Relaxed structures from a DFT study of the aqueous equilibrium [MoO3(H3SiO4)]⁻ ⇌ [MoO3(H2SiO4)]²⁻ + H⁺; ligand, in any protonation state: silicate

They can include metastable forms and fragments. Learned potentials proposed many of the starting structures.

A dissolved species (2 H, 1 Mo, 7 O and 1 Si atoms, charge -2, singlet), relaxed in B3LYP-D4 in a continuum of water:
11
pbc="F F F"
Mo -1.897 -0.458 -0.801
O 2.058 -0.479 -0.546
Si 1.098 -0.053 0.751
O -0.374 -0.677 0.28
O 0.966 1.611 0.601
O 1.566 -0.539 2.166
O -1.419 -0.072 -2.43
O -2.886 0.834 -0.18
O -2.813 -1.939 -0.802
H 0.697 2.075 1.406
H 3.004 -0.304 -0.444

A dissolved species (4 H, 1 Mo, 8 O and 1 Si atoms, charge -2, singlet), relaxed in B3LYP-D4 in a continuum of water:
14
pbc="F F F"
Mo -1.436 -0.548 -0.615
O 0.849 1.914 0.971
Si 1.254 0.31 1.033
O 2.207 0.222 2.372
O -0.069 -0.592 1.033
O 2.204 -0.114 -0.26
O -0.078 -1.061 -1.623
O -1.578 1.187 -0.314
O -2.391 -1.717 0.277
O -2.774 -0.57 -2.099
H -0.025 2.013 0.535
H 2.749 -0.573 2.482
H 1.644 -0.505 -0.966
H -2.556 0.032 -2.827

A dissolved species (2 H, 1 Mo, 7 O and 1 Si atoms, charge -2, singlet), relaxed in B3LYP-D4 in a continuum of water:
11
pbc="F F F"
Mo 1.092 -0.959 1.544
O -0.684 -0.475 -1.769
Si -0.424 0.913 -0.865
O -1.907 1.191 -0.152
O 0.481 0.442 0.451
O 0.199 2.103 -1.675
O -0.237 -1.982 2.008
O 2.269 -1.911 0.683
O 1.826 -0.285 2.972
H -0.039 -0.63 -2.474
H -2.576 1.594 -0.724

A dissolved species (2 H, 1 Mo, 7 O and 1 Si atoms, charge -2, singlet), relaxed in B3LYP-D4 in a continuum of water:
11
pbc="F F F"
Mo -1.691 -0.221 -1.348
O 1.996 1.058 0.083
Si 1.078 -0.234 0.629
O 0.034 -0.474 -0.639
O 0.044 0.364 1.804
O 1.928 -1.474 1.074
O -2.842 -1.19 -0.473
O -1.691 -0.697 -3.023
O -2.15 1.452 -1.223
H 0.388 0.341 2.708
H 2.907 1.076 0.409

A dissolved species (4 H, 1 Mo, 8 O and 1 Si atoms, charge -2, singlet), relaxed in B3LYP-D4 in a continuum of water:
14
pbc="F F F"
Mo -1.072 0.713 -0.81
O 0.764 0.188 -0.79
Si 1.97 -0.638 0.011
O 1.723 -0.261 1.612
O 3.412 -0.341 -0.536
O 1.539 -2.262 -0.074
O -1.708 -0.639 -1.668
O -0.917 2.083 -1.842
O -2.823 1.39 -0.151
O -0.762 0.594 1.187
H 1.82 -2.716 -0.881
H -3.279 0.829 0.494
H -1.467 0.974 1.73
H 0.801 0.086 1.718

A dissolved species (2 H, 1 Mo, 7 O and 1 Si atoms, charge -2, singlet), relaxed in B3LYP-D4 in a continuum of water:
11
pbc="F F F"
Mo 0.186 0.954 -1.045
O 0.694 0.048 0.731
Si -0.751 -0.722 0.996
O -1.372 -0.049 -0.421
O -0.504 -2.349 0.68
O -1.547 -0.472 2.324
O 0.436 0.183 -2.565
O -0.582 2.478 -1.29
O 1.985 1.639 -0.732
H 2.419 1.242 0.04
H -0.965 -2.951 1.281

A dissolved species (2 H, 1 Mo, 7 O and 1 Si atoms, charge -2, singlet), relaxed in B3LYP-D4 in a continuum of water:
11
pbc="F F F"
Mo 0.986 -1.94 0.065
O 0.582 -0.115 0.258
Si -0.365 1.171 -0.217
O -1.879 0.468 -0.241
O -0.43 2.181 1.116
O 0.107 1.872 -1.538
O -0.113 -2.897 1.017
O 2.617 -2.224 0.606
O 0.841 -2.406 -1.606
H -2.592 1.015 -0.601
H 0.246 2.874 1.141

A dissolved species (4 H, 1 Mo, 8 O and 1 Si atoms, charge -2, singlet), relaxed in B3LYP-D4 in a continuum of water:
14
pbc="F F F"
Mo -2.02 0.306 0.748
O -0.306 0.087 -0.651
Si 1.266 0.091 -0.439
O 1.83 -1.462 -0.628
O 2.123 1.058 -1.482
O 1.687 0.681 1.044
O -2.49 1.716 -0.168
O -3.442 -0.048 1.703
O -2.2 -1.507 -0.055
O -0.822 0.709 1.983
H 2.789 -1.589 -0.581
H 2.159 0.777 -2.408
H 0.865 0.769 1.592
H -1.441 -1.588 -0.658

A dissolved species (2 H, 1 Mo, 7 O and 1 Si atoms, charge -2, singlet), relaxed in B3LYP-D4 in a continuum of water:
11
pbc="F F F"
Mo 0.529 1.607 1.17
O 0.665 -0.155 0.524
Si 0.003 -1.353 -0.423
O 0.377 -0.784 -1.954
O 0.49 -2.805 -0.094
O -1.656 -1.227 -0.243
O 1.71 2.618 0.386
O -1.064 2.223 0.838
O 0.809 1.619 2.889
H 0.174 -1.389 -2.682
H -2.038 -0.353 -0.412

A dissolved species (2 H, 1 Mo, 7 O and 1 Si atoms, charge -2, singlet), relaxed in B3LYP-D4 in a continuum of water:
11
pbc="F F F"
Mo -0.672 0.623 1.813
O -0.851 -0.273 0.166
Si -0.079 -0.671 -1.256
O 0.27 0.781 -2.01
O -0.884 -1.615 -2.21
O 1.365 -1.282 -0.667
O 0.041 -0.44 2.993
O 0.355 2.012 1.606
O -2.242 1.136 2.366
H 0.757 1.43 -1.48
H 1.94 -1.701 -1.322

A dissolved species (2 H, 1 Mo, 7 O and 1 Si atoms, charge -2, singlet), relaxed in B3LYP-D4 in a continuum of water:
11
pbc="F F F"
Mo -0.399 -1.911 -0.158
O 0.041 1.811 -1.098
Si -0.043 1.391 0.521
O -0.628 -0.177 0.533
O 1.563 1.289 0.956
O -0.852 2.361 1.444
O -1.315 -2.087 -1.629
O 1.286 -2.177 -0.499
O -0.95 -3.079 1.011
H 2.104 0.649 0.469
H -0.807 1.929 -1.549

A dissolved species (2 H, 1 Mo, 7 O and 1 Si atoms, charge -2, singlet), relaxed in B3LYP-D4 in a continuum of water:
11
pbc="F F F"
Mo -1.07 0.293 -0.628
O -0.557 0.285 1.27
Si 1.106 0.077 1.114
O 0.955 0.059 -0.541
O 1.432 -1.495 1.595
O 2.043 1.13 1.802
O -2.236 -0.972 -0.592
O -1.888 1.806 -0.677
O -0.555 0.163 -2.526
H 2.107 -1.571 2.284
H -1.336 0.225 -3.101

A dissolved species (2 H, 1 Mo, 7 O and 1 Si atoms, charge -2, singlet), relaxed in B3LYP-D4 in a continuum of water:
11
pbc="F F F"
Mo 0.067 -1.019 -0.755
O -0.043 -0.153 1.088
Si -0.533 1.355 0.593
O -0.541 0.834 -1.008
O 0.791 2.37 0.757
O -1.852 1.98 1.165
O -1.191 -1.817 -1.617
O 1.484 -0.99 -1.731
O 0.545 -2.497 0.459
H 0.579 3.254 1.088
H 0.696 -3.317 -0.039

A dissolved species with 12 outer waters (26 H, 1 Mo, 19 O and 1 Si atoms, charge -2, singlet), relaxed in B3LYP-D4 in a continuum of water:
47
pbc="F F F"
Mo -2.192 0.311 -0.568
O 1.152 2.386 0.696
Si 0.66 0.885 1.224
O -0.447 0.338 0.12
O -0.14 1.181 2.626
O 1.894 -0.118 1.329
O -2.88 -1.289 -0.37
O -2.166 0.722 -2.248
O -3.177 1.467 0.284
H -0.45 0.366 3.106
H 2.098 2.418 0.455
O -0.764 -1.165 3.812
H 0.159 -1.507 3.748
H -1.256 -1.691 3.132
O 1.873 -1.904 3.298
H 1.919 -1.234 2.555
H 1.839 -2.763 2.851
O 0.107 -3.903 0.511
H 0.852 -3.298 0.252
H 0.519 -4.73 0.802
O 1.959 -2.127 -0.312
H 2.879 -2.425 -0.365
H 1.957 -1.338 0.326
O -4.092 3.848 -3.169
H -3.618 3.942 -2.304
H -4.521 4.705 -3.307
O 1.048 -0.935 -2.607
H 1.256 -1.508 -3.36
H 1.373 -1.429 -1.814
O 3.756 1.31 0.075
H 4.636 1.339 0.478
H 3.215 0.663 0.609
O -0.112 3.616 -1.425
H 0.394 4.425 -1.589
H 0.341 3.182 -0.664
O -1.705 -3.524 -1.623
H -2.155 -2.733 -1.259
H -1.063 -3.762 -0.921
O -2.763 4.03 -0.767
H -2.981 3.175 -0.335
H -1.807 3.935 -0.995
O -1.983 -2.698 1.889
H -1.221 -3.154 1.465
H -2.373 -2.17 1.159
O 2.718 1.325 -2.553
H 2.127 0.539 -2.578
H 3.135 1.298 -1.668

A dissolved species with 12 outer waters (26 H, 1 Mo, 19 O and 1 Si atoms, charge -2, singlet), relaxed in B3LYP-D4 in a continuum of water:
47
pbc="F F F"
Mo -2.029 -0.473 -1.541
O 1.196 0.766 0.096
Si 0.401 -0.503 0.809
O -0.796 -0.996 -0.222
O -0.417 0.156 2.08
O 1.376 -1.698 1.188
O -3.493 -1.423 -1.407
O -1.326 -0.716 -3.111
O -2.412 1.208 -1.349
H 0.145 0.549 2.799
H 1.873 0.545 -0.592
O 2.987 -0.006 -1.794
H 3.844 0.447 -1.797
H 3.157 -0.923 -1.445
O 0.77 4.571 -0.302
H 1.208 4.012 0.371
H 0.405 3.939 -0.965
O 0.376 -4.062 1.89
H 0.747 -3.167 1.639
H 0.776 -4.261 2.748
O 0.98 0.862 -3.548
H 1.687 0.501 -2.97
H 0.223 0.247 -3.443
O 2.89 -1.104 3.297
H 2.36 -1.361 2.485
H 3.786 -0.934 2.971
O 3.123 -2.438 -0.642
H 3.957 -2.634 -0.19
H 2.475 -2.19 0.088
O -0.356 2.94 -2.253
H 0.202 2.265 -2.706
H -1.107 2.416 -1.904
O -5.849 -0.328 -0.425
H -6.441 -0.336 -1.192
H -5.008 -0.71 -0.763
O -4.838 -2.41 -3.625
H -5.694 -2.709 -3.286
H -4.364 -2.074 -2.832
O 1.407 1.192 3.809
H 1.725 1.858 3.161
H 2.033 0.433 3.716
O 2.051 2.836 1.606
H 1.799 2.066 1.033
H 3.007 2.939 1.485
O -3.168 0.35 2.032
H -3.484 0.073 2.904
H -2.187 0.287 2.092

A dissolved species with 12 outer waters (28 H, 1 Mo, 20 O and 1 Si atoms, charge -2, singlet), relaxed in B3LYP-D4 in a continuum of water:
50
pbc="F F F"
Mo -1.784 1.006 1.251
O -0.042 0.998 -0.07
Si 1.495 0.796 0.291
O 1.738 -0.797 0.687
O 2.518 1.207 -0.934
O 1.983 1.75 1.555
O -2.264 2.501 0.489
O -3.242 0.501 2.082
O -1.881 -0.757 0.278
O -0.662 1.296 2.572
H 2.67 -1.068 0.915
H 2.306 0.775 -1.799
H 1.268 1.825 2.219
H -1.132 -0.881 -0.335
O 5.129 2.003 -0.541
H 4.213 1.708 -0.761
H 5.709 1.388 -1.015
O -4.127 2.754 -1.572
H -3.486 2.687 -0.831
H -3.898 1.994 -2.148
O -3.341 -1.781 3.659
H -2.885 -2.38 3.029
H -3.354 -0.929 3.168
O -3.318 0.491 -3.044
H -3.636 0.273 -3.933
H -3.613 -0.253 -2.455
O -4.035 -1.356 -1.192
H -3.255 -1.17 -0.6
H -3.934 -2.282 -1.457
O 4.701 1.253 2.112
H 5 1.562 1.225
H 3.749 1.489 2.113
O -0.713 1.432 -2.636
H -0.531 1.302 -1.667
H -1.603 1.048 -2.793
O 1.447 -0.074 -3.105
H 0.618 0.48 -3.126
H 1.793 -0.09 -4.009
O 4.255 -1.372 1.444
H 4.517 -0.456 1.724
H 4.84 -1.585 0.701
O 0.292 -2.053 -1.378
H 0.845 -1.81 -0.606
H 0.667 -1.51 -2.1
O -1.983 -3.132 1.587
H -1.941 -2.271 1.093
H -2.571 -3.691 1.059
O 0.507 -1.215 3.255
H 0.02 -0.367 3.212
H 0.951 -1.241 2.384

A dissolved species with 12 outer waters (28 H, 1 Mo, 20 O and 1 Si atoms, charge -2, singlet), relaxed in B3LYP-D4 in a continuum of water:
50
pbc="F F F"
Mo -1.208 -0.487 0.818
O 0.392 -1.098 -0.513
Si 1.99 -1.084 -0.43
O 2.524 -2.601 -0.083
O 2.718 -0.67 -1.853
O 2.483 -0.005 0.721
O -1.923 0.317 -0.565
O -2.525 -0.418 2.002
O -1.264 -2.439 0.989
O -0.006 0.524 1.613
H 3.479 -2.845 -0.207
H 2.568 0.273 -2.145
H 1.702 0.339 1.217
H -0.618 -2.928 0.443
O -0.343 2.267 -1.807
H -0.838 1.504 -1.434
H -0.495 2.985 -1.153
O -0.889 2.953 2.578
H -1.852 2.752 2.647
H -0.503 2.098 2.275
O -3.581 2.171 2.449
H -3.649 2.421 1.498
H -3.299 1.233 2.405
O -5.106 -0.689 1.016
H -4.188 -0.625 1.368
H -5.431 0.224 1.041
O -1.045 4.137 0.133
H -0.919 3.798 1.059
H -0.847 5.084 0.158
O 0.419 -4.366 -0.577
H 1.235 -3.849 -0.396
H 0.042 -3.929 -1.369
O 5.098 -1.646 -2.721
H 4.215 -1.274 -2.469
H 4.946 -2.118 -3.554
O -3.426 2.671 -0.289
H -2.969 1.814 -0.446
H -2.686 3.313 -0.231
O 5.12 -3.232 -0.5
H 5.225 -2.745 -1.356
H 5.218 -4.17 -0.725
O 2.211 1.86 -2.553
H 1.279 2.029 -2.244
H 2.764 2.464 -2.035
O -0.65 -2.559 -2.491
H -0.272 -1.942 -1.803
H -0.134 -2.389 -3.293
O -1.704 0.084 4.611
H -1.997 -0.144 3.699
H -1.258 0.938 4.503
